Relaxed surfaces of Ti7MoN8 (Fm-3m)

Miller indices refer to the conventional cell with roughly a = 8.5 Å. A slab's termination, or an adsorbate's site, needn't be the most stable one. Unless it was free, the lattice is the bulk crystal's, which may come from another functional.

A (100) slab with N added as an adsorbate (Mo2N17Ti14), relaxed in RPBE with the first 16 atoms held:
33
Lattice="6.0562 0 0 0 6.0562 0 0 0 21.1619" pbc="T T F"
N 0 0 5.979
N 3.028 0 6.111
N 0 3.028 6.111
N 3.028 3.028 6.148
Ti 1.487 1.487 6.275
Ti 4.57 1.487 6.275
Ti 1.487 4.57 6.275
Ti 4.57 4.57 6.275
Mo 0 0 8.28
Ti 3.028 0 8.28
N 1.541 1.541 8.28
N 4.515 1.541 8.28
Ti 0 3.028 8.28
Ti 3.028 3.028 8.28
N 1.541 4.515 8.28
N 4.515 4.515 8.28
N 3.028 0 10.446
Ti 1.562 1.562 10.396
Ti 4.495 1.562 10.396
N 0 3.028 10.446
N 3.028 3.028 10.408
Ti 1.562 4.494 10.396
Ti 4.495 4.494 10.396
N 6.054 0 10.503
Ti 3.026 0 12.447
Ti 6.054 0 12.438
Ti 6.055 3.028 12.446
N 1.489 1.492 12.572
N 4.561 1.493 12.573
N 1.489 4.564 12.572
N 4.561 4.563 12.573
Mo 3.025 3.028 13.135
N 3.021 3.028 14.791
